Relaxed structures from a DFT study of interstitial C in HfZrO4 (P21)

They can include metastable forms and reference structures, such as a clean host or a free molecule. Learned potentials proposed many of the starting structures, and made any amorphous part.

A periodic cell (CHf16O64Zr16), relaxed in r2SCAN:
97
Lattice="-0.0046 0 10.5321 10.0993 0 5.2652 -0.0023 10.1551 5.266" pbc="T T T"
O 2.123 0.735 1.864
Zr 1.162 2.577 2.48
Zr 3.836 0.015 2.752
O 2.924 3.174 3.285
O 5.209 1.263 3.845
O 0.176 1.294 3.867
O 0.193 6.405 3.892
O 0.22 3.861 4.074
O 2.835 0.713 4.539
O 7.859 0.78 4.558
O 3.023 5.554 4.589
Hf 3.866 2.55 5.075
Hf 1.154 0.035 5.429
Hf 6.197 0.019 5.429
Hf 1.224 5.162 5.46
O 2.04 7.491 5.774
O 2.174 3.236 5.933
O 7.232 3.261 5.978
O 4.818 1.268 6.473
O 9.791 1.355 6.51
O 4.91 6.272 6.557
O 4.86 3.782 6.67
O 2.131 0.705 7.179
O 7.161 0.686 7.208
O 7.231 5.766 7.199
O 2.057 5.605 7.318
Zr 6.232 2.546 7.747
Zr 1.206 2.607 7.712
Zr 1.126 7.573 7.769
Zr 6.251 7.607 7.787
Zr 8.916 0.023 8.051
Zr 3.859 0.064 8.082
Zr 3.867 5.079 8.091
Zr 8.922 5.104 8.096
O 2.864 8.306 8.528
O 2.913 3.29 8.599
O 7.952 3.258 8.608
O 7.926 8.347 8.606
O 5.211 1.284 9.133
O 0.101 1.374 9.092
O 0.161 6.373 9.158
O 5.229 6.362 9.17
O 5.258 3.828 9.329
O 0.19 3.86 9.331
O 0.186 8.907 9.327
O 5.208 8.895 9.355
O 2.756 0.968 9.703
O 7.887 0.735 9.825
O 7.896 5.86 9.834
O 2.841 5.848 9.86
Hf 3.866 2.584 10.356
Hf 8.938 2.572 10.364
Hf 3.86 7.631 10.367
Hf 8.949 7.674 10.374
Hf 1.092 0.234 10.6
Hf 1.161 5.108 10.718
Hf 6.234 5.1 10.708
O 2.184 3.33 11.237
O 7.254 3.287 11.227
O 7.253 8.393 11.229
O 2.186 8.372 11.289
O 4.809 1.254 11.701
O 9.887 1.299 11.728
O 4.842 6.37 11.732
O 9.81 6.365 11.782
O 4.877 3.807 11.922
O 9.917 3.835 11.917
O 10.031 8.931 11.898
O 4.804 8.885 11.957
O 7.158 0.7 12.436
O 2.143 5.843 12.494
O 7.178 5.789 12.458
Zr 6.215 2.541 12.992
Zr 6.222 7.646 12.976
Zr 1.059 7.664 12.961
Zr 8.874 0.059 13.312
Zr 3.859 5.055 13.306
Zr 8.902 5.096 13.313
O 7.96 8.31 13.843
O 7.921 3.259 13.859
O 2.648 8.376 14.171
O 5.291 6.332 14.375
O 5.237 8.896 14.548
O 0.089 8.999 14.55
O 5.269 3.787 14.583
O 7.91 5.789 15.113
Hf 8.898 2.605 15.611
Hf 8.891 7.635 15.614
Hf 4.061 7.46 15.687
C 2.416 8.714 15.654
Hf 6.248 5.026 15.978
Hf 6.198 10.142 15.956
O 7.202 8.32 16.468
O 9.879 6.388 17.016
O 9.91 3.864 17.2
O 4.905 8.845 17.247
O 9.843 8.921 17.157

A periodic cell (CHf16O64Zr16, charge +3, atomic moments summing to 0.8 μB), relaxed in r2SCAN:
97
Lattice="-0.0046 0 10.5321 10.0993 0 5.2652 -0.0023 10.1551 5.266" pbc="T T T"
O 2.144 0.731 1.952
Zr 1.149 2.617 2.556
Zr 3.879 0.03 2.832
O 2.906 3.245 3.344
O 0.186 6.336 3.84
O 0.184 1.278 3.907
O 5.242 1.286 3.896
O 0.196 3.823 4.096
O 2.856 0.732 4.583
O 7.904 0.743 4.572
O 2.931 5.765 4.561
Hf 3.875 2.562 5.107
Hf 1.16 0.019 5.444
Hf 6.214 0.034 5.449
Hf 1.204 5.102 5.45
O 2.082 7.946 5.699
O 2.196 3.29 5.977
O 7.243 3.28 6.003
O 4.833 1.295 6.499
O 4.94 6.315 6.513
O 9.787 1.402 6.573
O 4.868 3.807 6.675
O 2.141 0.711 7.205
O 7.164 0.688 7.215
O 2.164 5.798 7.199
O 7.249 5.818 7.2
Zr 1.182 2.571 7.721
Zr 6.232 2.56 7.767
Zr 1.116 7.608 7.8
Zr 6.285 7.632 7.775
Zr 3.892 0.108 8.036
Zr 8.903 0.035 8.085
Zr 3.861 5.074 8.076
Zr 8.907 5.062 8.081
O 2.869 8.33 8.547
O 2.879 3.263 8.629
O 7.946 3.254 8.634
O 8.069 8.355 8.621
O 0.159 6.344 9.106
O 5.23 6.362 9.136
O 0.154 1.278 9.164
O 5.227 1.29 9.154
O 0.165 3.804 9.309
O 5.244 3.822 9.333
O 0.176 8.888 9.347
O 5.26 8.9 9.32
O 2.855 0.784 9.831
O 2.844 5.821 9.832
O 7.878 5.85 9.848
O 7.88 0.739 9.852
Hf 3.881 7.614 10.332
Hf 3.874 2.559 10.377
Hf 8.91 2.555 10.391
Hf 8.87 7.559 10.401
Hf 1.174 5.012 10.649
Hf 6.185 0.011 10.689
Hf 6.196 5.086 10.707
Hf 1.117 0.383 10.8
O 2.119 3.172 11.213
O 7.237 8.375 11.224
O 7.234 3.3 11.257
O 2.205 8.344 11.257
O 4.83 6.371 11.742
O 9.892 6.375 11.746
O 4.836 1.267 11.754
O 9.886 1.286 11.761
O 4.832 3.816 11.921
O 9.916 3.83 11.928
O 4.809 8.901 11.941
O 10.033 8.993 11.898
O 2.145 5.735 12.421
O 7.187 5.817 12.445
O 7.173 0.711 12.453
Zr 1.069 7.488 12.774
Zr 6.191 2.572 13.002
Zr 6.224 7.651 12.963
Zr 8.841 0.077 13.286
Zr 3.869 5.069 13.335
Zr 8.882 5.079 13.304
O 7.94 8.326 13.85
O 7.909 3.247 13.879
O 2.668 8.372 14.094
O 5.275 6.36 14.408
O 5.249 3.825 14.59
O 5.183 8.893 14.558
O 0.474 8.74 14.659
O 7.902 5.801 15.094
C 1.774 8.606 15.097
Hf 8.876 2.588 15.622
Hf 8.863 7.626 15.596
Hf 4.109 7.48 15.674
Hf 6.272 5.031 15.986
O 7.192 8.354 16.494
O 9.894 6.34 16.921
O 9.917 3.865 17.213
O 4.813 8.855 17.188
O 9.87 8.895 17.193

A periodic cell (CHf32O128Zr32, charge +2), relaxed in r2SCAN:
193
Lattice="10.1016 -10.1551 -0.0009 -10.1016 -10.1551 0.0009 -10.097 0 -10.5312" pbc="T T T"
Hf -13.973 -15.234 -10.368
Hf -8.929 -15.225 -10.353
Hf -3.902 -10.152 -10.386
Hf -19.036 -10.131 -10.362
Hf -13.979 -10.133 -10.366
Hf -8.932 -10.146 -10.362
Hf -13.976 -5.067 -10.351
Hf -8.914 -5.079 -10.358
O -7.904 -11.951 -9.864
O -2.877 -11.953 -9.855
O -12.965 -11.931 -9.851
O -7.9 -17.019 -9.831
O -12.945 -6.874 -9.822
O -7.883 -6.851 -9.827
O -2.842 -6.87 -9.832
O -7.876 -1.779 -9.704
O -10.291 -13.947 -9.332
O -5.248 -13.944 -9.34
O -15.356 -8.865 -9.299
O -10.302 -8.869 -9.328
O -5.262 -8.88 -9.349
O -0.192 -8.87 -9.334
O -10.312 -3.781 -9.314
O -5.238 -3.804 -9.325
O -0.24 -11.405 -9.18
O -10.281 -16.487 -9.128
O -5.225 -16.487 -9.121
O -15.379 -11.411 -9.109
O -10.292 -11.411 -9.13
O -5.244 -11.414 -9.143
O -5.218 -6.357 -9.146
O -10.276 -6.323 -9.122
O -7.947 -19.593 -8.596
O -12.968 -14.495 -8.636
O -7.948 -14.517 -8.605
O -2.893 -14.532 -8.597
O -7.952 -9.452 -8.623
O -13.004 -9.445 -8.606
O -2.925 -9.447 -8.629
O -7.941 -4.321 -8.59
Zr -9.066 -2.548 -8.158
Zr -8.898 -17.716 -8.077
Zr -13.932 -12.666 -8.122
Zr -8.913 -12.668 -8.068
Zr -3.879 -12.676 -8.07
Zr -13.946 -7.575 -8.059
Zr -8.927 -7.611 -8.063
Zr -3.879 -7.611 -8.07
Zr -1.24 -10.12 -7.758
Zr -16.291 -10.038 -7.754
Zr -6.245 -5.135 -7.764
Zr -11.269 -15.194 -7.743
Zr -6.228 -15.197 -7.734
Zr -11.282 -10.136 -7.727
Zr -6.24 -10.144 -7.735
Zr -11.288 -5.07 -7.702
O -7.196 -17.016 -7.197
O -12.254 -11.99 -7.19
O -7.204 -11.988 -7.192
O -2.164 -11.985 -7.202
O -7.19 -6.958 -7.217
O -12.24 -6.896 -7.177
O -2.185 -6.865 -7.185
O -9.914 -13.926 -6.667
O -4.859 -13.949 -6.665
O -14.96 -8.865 -6.663
O -9.927 -8.867 -6.662
O -4.873 -8.891 -6.673
O 0.109 -8.786 -6.705
O -4.756 -3.858 -6.695
O -7.403 -1.792 -6.75
O -9.874 -3.776 -6.64
O -9.898 -16.455 -6.478
O -4.838 -16.483 -6.469
O -14.982 -11.433 -6.533
O -9.906 -11.402 -6.463
O -4.853 -11.418 -6.462
O 0.13 -11.352 -6.518
O -4.843 -6.37 -6.466
O -9.886 -6.323 -6.456
O -7.24 -14.483 -5.956
O -2.181 -14.474 -5.952
O -12.309 -9.412 -5.961
O -7.255 -9.423 -5.964
O -2.214 -9.385 -5.976
O 2.814 -9.276 -6.044
O -7.105 -4.489 -5.96
O -2.155 -4.372 -5.945
C 2.087 -11.657 -5.576
Hf -1.198 -7.54 -5.462
Hf -6.223 -17.724 -5.435
Hf -11.266 -12.683 -5.431
Hf -6.222 -12.685 -5.43
Hf -1.173 -12.671 -5.429
Hf -11.26 -7.601 -5.424
Hf -6.218 -7.628 -5.43
Hf -5.867 -2.765 -5.437
Hf 1.048 -9.831 -5.173
Hf -8.927 -15.203 -5.095
Hf -3.873 -15.22 -5.095
Hf -13.974 -10.157 -5.102
Hf -8.928 -10.146 -5.089
Hf -3.882 -10.149 -5.091
Hf -3.787 -5.182 -5.079
Hf -8.883 -5.076 -5.077
O 2.245 -12.585 -4.701
O -2.847 -17.026 -4.565
O -2.815 -11.929 -4.552
O -7.902 -6.901 -4.57
O 2.168 -6.888 -4.576
O -2.908 -1.843 -4.597
O -7.899 -11.942 -4.549
O -2.854 -6.915 -4.534
O -5.24 -13.955 -4.064
O -10.303 -8.867 -4.053
O -5.255 -8.899 -4.059
O 4.841 -8.899 -4.087
O -0.181 -3.773 -4.059
O -0.197 -13.935 -4.045
O -0.324 -8.783 -4.008
O -5.153 -3.91 -4.016
O -5.238 -16.496 -3.865
O -0.175 -16.484 -3.877
O 4.816 -11.484 -3.914
O -10.307 -11.408 -3.867
O -5.229 -11.431 -3.851
O -0.023 -11.368 -3.9
O -0.177 -6.296 -3.865
O -5.219 -6.389 -3.838
O -2.912 -19.631 -3.357
O 2.137 -9.437 -3.417
O 2.123 -14.636 -3.271
O -7.941 -14.517 -3.334
O -2.901 -14.525 -3.341
O -7.956 -9.452 -3.325
O -2.922 -9.483 -3.316
O -2.852 -4.376 -3.334
Zr -3.873 -17.767 -2.81
Zr -8.926 -12.672 -2.798
Zr -3.867 -12.682 -2.789
Zr -8.92 -7.594 -2.798
Zr -3.869 -7.644 -2.755
Zr 1.167 -7.575 -2.778
Zr -3.847 -2.545 -2.771
Zr 1.121 -12.738 -2.706
Zr -6.231 -15.211 -2.466
Zr -1.203 -15.237 -2.479
Zr -6.247 -10.156 -2.461
Zr -1.181 -10.151 -2.478
Zr -11.278 -10.119 -2.467
Zr 3.843 -10.133 -2.497
Zr -1.165 -5.059 -2.452
Zr -6.236 -5.121 -2.439
O 2.869 -11.993 -2.012
O -2.158 -17.076 -1.936
O -7.225 -11.98 -1.876
O -2.13 -12.001 -1.942
O -7.198 -6.941 -1.904
O -2.157 -6.901 -1.914
O 2.886 -6.897 -1.929
O -2.153 -1.821 -1.941
O -4.875 -13.952 -1.395
O 0.158 -13.969 -1.378
O -9.916 -8.872 -1.395
O -4.884 -8.89 -1.374
O 0.183 -8.888 -1.402
O 5.217 -8.884 -1.425
O -4.874 -3.812 -1.4
O 0.187 -3.797 -1.382
O -4.854 -16.499 -1.209
O 0.191 -16.492 -1.201
O -9.9 -11.409 -1.204
O -4.851 -11.422 -1.185
O 0.184 -11.431 -1.192
O 5.222 -11.418 -1.237
O -4.857 -6.352 -1.175
O 0.203 -6.342 -1.191
O -2.211 -14.488 -0.71
O 2.839 -14.48 -0.697
O -7.251 -9.421 -0.675
O -2.209 -9.409 -0.709
O 2.833 -9.414 -0.743
O 7.889 -9.411 -0.709
O -2.207 -4.317 -0.693
O 2.851 -4.33 -0.685
Hf -1.178 -17.763 -0.172
Hf -6.224 -12.691 -0.159
Hf -1.187 -12.692 -0.16
Hf 3.87 -12.693 -0.185
Hf -6.231 -7.611 -0.157
Hf -1.177 -7.611 -0.169
Hf 3.876 -7.616 -0.188
Hf -1.206 -2.517 -0.198

A periodic cell (CHf32O128Zr32, charge +4), relaxed in r2SCAN:
193
Lattice="10.1016 -10.1551 -0.0009 -10.1016 -10.1551 0.0009 -10.097 0 -10.5312" pbc="T T T"
Hf -8.936 -15.242 -10.372
Hf -9.264 -10.321 -10.409
Hf -3.746 -10.301 -10.415
Hf -19.04 -10.155 -10.352
Hf -13.989 -5.073 -10.373
Hf -8.926 -5.08 -10.362
Hf -13.951 -15.184 -10.324
Hf -13.995 -10.153 -10.35
O -7.899 -17.022 -9.826
O -12.999 -11.99 -9.829
O -2.836 -11.987 -9.835
O -7.955 -11.92 -9.822
O -12.951 -6.873 -9.832
O -7.886 -6.911 -9.811
O -2.852 -6.872 -9.818
O -7.925 -1.818 -9.836
C -6.974 -9.295 -9.633
O -10.294 -13.96 -9.323
O -5.254 -13.936 -9.337
O -15.354 -8.876 -9.319
O -10.254 -8.88 -9.285
O -5.794 -8.908 -9.301
O -0.243 -8.886 -9.315
O -10.3 -3.808 -9.326
O -5.253 -3.812 -9.307
O -5.205 -6.371 -9.164
O -10.288 -16.495 -9.128
O -5.23 -16.488 -9.137
O -15.352 -11.418 -9.109
O -10.369 -11.439 -9.126
O -5.217 -11.364 -9.077
O -0.206 -11.42 -9.127
O -10.297 -6.325 -9.136
O -7.828 -9.561 -8.707
O -7.966 -19.609 -8.602
O -12.973 -14.513 -8.605
O -7.941 -14.506 -8.613
O -2.91 -14.525 -8.618
O -12.994 -9.448 -8.6
O -3.073 -9.425 -8.644
O -7.961 -4.393 -8.604
Zr -8.925 -17.769 -8.059
Zr -8.933 -12.716 -8.058
Zr -13.976 -7.602 -8.061
Zr -8.929 -2.523 -8.066
Zr -13.988 -12.674 -8.038
Zr -3.863 -12.743 -8.041
Zr -8.991 -7.487 -8.011
Zr -3.779 -7.547 -8
Zr -11.254 -15.203 -7.725
Zr -6.242 -15.245 -7.737
Zr -16.348 -10.141 -7.722
Zr -11.323 -10.132 -7.681
Zr -1.203 -10.136 -7.726
Zr -6.249 -5.069 -7.731
Zr -11.306 -5.038 -7.732
Zr -6.096 -10.323 -7.418
O -7.212 -17.078 -7.183
O -12.272 -11.968 -7.167
O -2.185 -11.962 -7.191
O -12.247 -6.906 -7.183
O -7.216 -6.936 -7.197
O -2.142 -6.89 -7.176
O -7.224 -1.832 -7.181
O -7.211 -12.035 -7.13
O -9.909 -13.958 -6.653
O -4.893 -13.979 -6.667
O -14.968 -8.888 -6.659
O -9.881 -8.866 -6.676
O 0.165 -8.88 -6.664
O -9.928 -3.79 -6.666
O -4.874 -3.817 -6.67
O -4.828 -8.893 -6.628
O -9.913 -16.495 -6.461
O -4.85 -16.507 -6.473
O -9.902 -11.415 -6.476
O 0.171 -11.392 -6.466
O -9.904 -6.314 -6.483
O -4.858 -6.348 -6.479
O -4.834 -11.487 -6.355
O -14.969 -11.426 -6.449
O -2.22 -14.466 -5.983
O -7.266 -9.429 -5.976
O -2.213 -9.393 -5.983
O -7.252 -4.345 -5.982
O -2.197 -4.332 -5.969
O -7.254 -14.538 -5.944
O -12.287 -9.402 -5.938
O 2.845 -9.416 -5.934
Hf -6.231 -17.765 -5.436
Hf -6.274 -12.777 -5.361
Hf -11.279 -12.695 -5.426
Hf -1.173 -12.683 -5.432
Hf -11.27 -7.599 -5.426
Hf -6.222 -7.603 -5.417
Hf -1.156 -7.613 -5.411
Hf -6.233 -2.554 -5.45
Hf -8.947 -15.243 -5.083
Hf -3.868 -15.248 -5.104
Hf -13.972 -10.161 -5.105
Hf -8.957 -10.158 -5.069
Hf 1.178 -10.166 -5.086
Hf -8.922 -5.063 -5.089
Hf -3.874 -5.072 -5.1
Hf -3.84 -10.14 -5.023
O -2.844 -17.034 -4.557
O -7.901 -6.873 -4.571
O -2.856 -6.882 -4.571
O -2.851 -1.803 -4.556
O -7.916 -11.948 -4.548
O -2.816 -11.909 -4.532
O 2.216 -11.942 -4.546
O 2.181 -6.891 -4.547
O -5.229 -13.977 -4.059
O -0.198 -13.96 -4.078
O -10.315 -8.881 -4.06
O -0.182 -8.888 -4.053
O 4.863 -8.89 -4.069
O -5.243 -3.802 -4.07
O -5.261 -8.88 -4.047
O -0.207 -3.809 -4.048
O -5.243 -16.507 -3.873
O -0.172 -16.503 -3.883
O -10.298 -11.417 -3.866
O -0.167 -11.43 -3.851
O 4.876 -11.429 -3.857
O -0.197 -6.35 -3.861
O -5.244 -6.336 -3.879
O -5.236 -11.432 -3.826
O -7.934 -14.495 -3.355
O -2.893 -14.528 -3.351
O 2.168 -14.504 -3.361
O -2.932 -19.623 -3.309
O -7.954 -9.456 -3.344
O -2.895 -9.421 -3.324
O -2.899 -4.385 -3.339
O 2.183 -9.44 -3.24
Zr -3.85 -17.766 -2.817
Zr -8.932 -12.677 -2.793
Zr -3.881 -12.683 -2.784
Zr 1.178 -12.714 -2.804
Zr -8.909 -7.615 -2.789
Zr -3.892 -7.583 -2.791
Zr 1.154 -7.608 -2.811
Zr -3.844 -2.561 -2.801
Zr 3.932 -10.185 -2.555
Zr -6.216 -15.154 -2.522
Zr -1.182 -15.249 -2.503
Zr -1.221 -10.174 -2.49
Zr -11.278 -10.14 -2.472
Zr -6.234 -5.07 -2.475
Zr -1.189 -5.08 -2.455
Zr -6.239 -10.153 -2.444
O -2.143 -17.1 -1.934
O -7.213 -12.024 -1.909
O -2.21 -11.986 -1.909
O 2.82 -11.87 -1.867
O -7.209 -6.897 -1.921
O -2.155 -6.93 -1.915
O 2.894 -6.88 -1.942
O -2.185 -1.805 -1.889
O 0.159 -13.994 -1.418
O -4.879 -13.913 -1.391
O -9.924 -8.887 -1.392
O -4.861 -8.874 -1.392
O 0.195 -8.948 -1.392
O -4.896 -3.789 -1.402
O 0.2 -3.823 -1.387
O -4.761 -16.382 -1.284
O 5.093 -8.807 -1.314
O 0.198 -16.508 -1.206
O 0.078 -11.514 -1.226
O -9.911 -11.424 -1.21
O -4.882 -11.4 -1.172
O 5.199 -11.412 -1.201
O 0.202 -6.377 -1.197
O -4.86 -6.329 -1.211
O -2.208 -14.53 -0.718
O 2.817 -14.447 -0.722
O -2.166 -9.455 -0.667
O -7.265 -9.412 -0.693
O 7.902 -9.413 -0.702
O 2.905 -4.438 -0.676
O -2.208 -4.332 -0.71
O 2.777 -9.391 -0.333
Hf 3.951 -7.281 -0.311
Hf -1.162 -17.754 -0.173
Hf -1.276 -12.782 -0.176
Hf -6.226 -12.687 -0.151
Hf 3.829 -12.708 -0.166
Hf -6.231 -7.618 -0.166
Hf -1.201 -7.621 -0.167
Hf -1.129 -2.558 -0.178

A periodic cell (CHf32O128Zr32), relaxed in r2SCAN:
193
Lattice="10.1016 -10.1551 -0.0009 -10.1016 -10.1551 0.0009 -10.097 0 -10.5312" pbc="T T T"
Hf -13.973 -15.217 -10.351
Hf -8.927 -15.235 -10.352
Hf -19.048 -10.215 -10.406
Hf -8.935 -10.137 -10.362
Hf -3.882 -10.135 -10.367
Hf -13.973 -5.072 -10.356
Hf -8.93 -5.066 -10.358
Hf -13.983 -10.147 -10.349
O -7.937 -17.074 -9.856
O -7.959 -1.908 -9.905
O -12.962 -11.944 -9.831
O -7.899 -11.929 -9.837
O -2.859 -11.947 -9.849
O -12.984 -6.869 -9.811
O -7.905 -6.868 -9.834
O -2.861 -6.878 -9.842
O -0.246 -8.905 -9.364
O -10.281 -13.952 -9.33
O -5.227 -13.912 -9.327
O -15.345 -8.868 -9.327
O -10.303 -8.873 -9.332
O -5.254 -8.862 -9.331
O -10.312 -3.818 -9.337
O -5.246 -3.786 -9.331
O -10.313 -16.49 -9.177
O -0.238 -11.454 -9.163
O -5.301 -16.464 -9.096
O -15.374 -11.389 -9.131
O -10.287 -11.412 -9.13
O -5.239 -11.395 -9.135
O -10.296 -6.344 -9.126
O -5.237 -6.326 -9.125
O -8.126 -19.937 -8.591
O -12.995 -14.513 -8.606
O -7.9 -14.478 -8.636
O -2.904 -14.51 -8.6
O -2.913 -9.461 -8.603
O -13.004 -9.436 -8.593
O -7.949 -9.437 -8.61
O -7.951 -4.373 -8.601
Zr -9.01 -17.915 -8.153
Zr -13.993 -12.654 -8.063
Zr -8.914 -12.67 -8.069
Zr -3.846 -12.626 -8.082
Zr -8.92 -7.596 -8.065
Zr -3.877 -7.598 -8.066
Zr -8.911 -2.502 -8.082
Zr -14.028 -7.601 -8.024
Zr -11.282 -15.233 -7.737
Zr -6.158 -15.035 -7.731
Zr -1.2 -10.169 -7.74
Zr -16.366 -10.06 -7.721
Zr -11.292 -10.137 -7.728
Zr -6.235 -10.123 -7.734
Zr -11.288 -5.062 -7.734
Zr -6.24 -5.053 -7.73
C -6.892 -17.892 -7.534
O -12.267 -11.982 -7.19
O -7.187 -11.98 -7.199
O -2.151 -11.986 -7.184
O -12.29 -6.908 -7.177
O -7.21 -6.9 -7.187
O -2.168 -6.917 -7.197
O -7.214 -1.816 -7.184
O -7.424 -16.77 -7.145
O -9.908 -13.967 -6.683
O -9.907 -8.871 -6.674
O -4.875 -8.857 -6.666
O 0.16 -8.906 -6.655
O -9.918 -3.794 -6.678
O -4.869 -3.787 -6.668
O -4.818 -13.881 -6.646
O -9.951 -16.505 -6.451
O -4.902 -16.429 -6.459
O -14.982 -11.396 -6.47
O -9.892 -11.42 -6.475
O -4.852 -11.379 -6.468
O 0.186 -11.423 -6.463
O -14.783 -8.909 -6.53
O -9.916 -6.335 -6.468
O -4.859 -6.326 -6.461
O -2.188 -14.491 -5.956
O -7.239 -14.425 -5.973
O -7.253 -9.406 -5.962
O -2.211 -9.413 -5.971
O -7.253 -4.326 -5.962
O -2.197 -4.339 -5.97
O -12.229 -9.458 -5.924
O 2.851 -9.35 -5.934
Hf -11.268 -12.697 -5.451
Hf -6.099 -17.792 -5.352
Hf -1.171 -12.691 -5.431
Hf -6.215 -12.644 -5.417
Hf -11.278 -7.614 -5.438
Hf -6.226 -7.601 -5.434
Hf -1.186 -7.609 -5.436
Hf -6.226 -2.52 -5.444
Hf -8.912 -15.242 -5.118
Hf -3.858 -15.212 -5.076
Hf -13.941 -10.174 -5.074
Hf 1.146 -10.154 -5.085
Hf -8.935 -10.141 -5.098
Hf -3.879 -10.134 -5.093
Hf -8.931 -5.066 -5.104
Hf -3.877 -5.062 -5.097
O -2.854 -17.031 -4.566
O -7.898 -11.929 -4.565
O -2.849 -11.942 -4.565
O 2.201 -11.933 -4.564
O -7.904 -6.862 -4.567
O -2.85 -6.864 -4.56
O 2.251 -6.875 -4.587
O -2.845 -1.831 -4.567
O -5.243 -13.944 -4.064
O -0.19 -13.946 -4.064
O -10.289 -8.868 -4.062
O -5.25 -8.867 -4.061
O -0.201 -8.876 -4.064
O -5.251 -3.797 -4.067
O -0.183 -3.811 -4.086
O 4.87 -8.884 -4.005
O -0.188 -16.486 -3.87
O -10.286 -11.422 -3.875
O -5.23 -11.403 -3.857
O -0.184 -11.409 -3.86
O 4.874 -11.416 -3.857
O -5.232 -6.334 -3.858
O -0.157 -6.344 -3.86
O -5.191 -16.484 -3.831
O -7.939 -14.525 -3.355
O -2.882 -19.592 -3.333
O -2.883 -14.506 -3.338
O 2.153 -14.515 -3.343
O -7.946 -9.44 -3.338
O -2.897 -9.435 -3.337
O 2.154 -9.449 -3.345
O -2.895 -4.376 -3.338
Zr -3.849 -17.756 -2.765
Zr -8.919 -12.692 -2.814
Zr -3.866 -12.669 -2.792
Zr 1.181 -12.675 -2.798
Zr -8.925 -7.598 -2.805
Zr -3.874 -7.597 -2.793
Zr 1.195 -7.604 -2.803
Zr -3.874 -2.537 -2.796
Zr -6.233 -15.213 -2.462
Zr -1.168 -15.203 -2.466
Zr -11.283 -10.149 -2.474
Zr -6.241 -10.137 -2.462
Zr -1.189 -10.133 -2.457
Zr 3.863 -10.143 -2.454
Zr -6.238 -5.059 -2.47
Zr -1.18 -5.078 -2.478
O -2.147 -17.039 -1.927
O -7.209 -11.983 -1.937
O -2.156 -11.978 -1.917
O 2.89 -11.984 -1.924
O -7.203 -6.913 -1.928
O -2.162 -6.907 -1.916
O 2.902 -6.906 -1.931
O -2.173 -1.83 -1.925
O -4.867 -13.95 -1.401
O 0.186 -13.948 -1.397
O -9.927 -8.882 -1.414
O -4.88 -8.872 -1.398
O 0.174 -8.87 -1.404
O 5.229 -8.875 -1.387
O -4.877 -3.799 -1.398
O 0.174 -3.814 -1.416
O -4.852 -16.49 -1.189
O 0.205 -16.488 -1.222
O -9.929 -11.446 -1.232
O -4.854 -11.41 -1.202
O 0.192 -11.41 -1.198
O 5.235 -11.41 -1.199
O -4.861 -6.334 -1.188
O 0.191 -6.341 -1.193
O -2.198 -14.483 -0.696
O 2.849 -14.491 -0.7
O -7.255 -9.427 -0.671
O -2.21 -9.405 -0.693
O 2.841 -9.4 -0.703
O 7.883 -9.399 -0.716
O -2.213 -4.35 -0.7
O 2.854 -4.354 -0.708
Hf -1.186 -17.752 -0.191
Hf -6.227 -12.692 -0.176
Hf -1.176 -12.684 -0.161
Hf 3.863 -12.675 -0.179
Hf -6.236 -7.604 -0.179
Hf -1.192 -7.602 -0.158
Hf 3.872 -7.597 -0.166
Hf -1.186 -2.553 -0.178
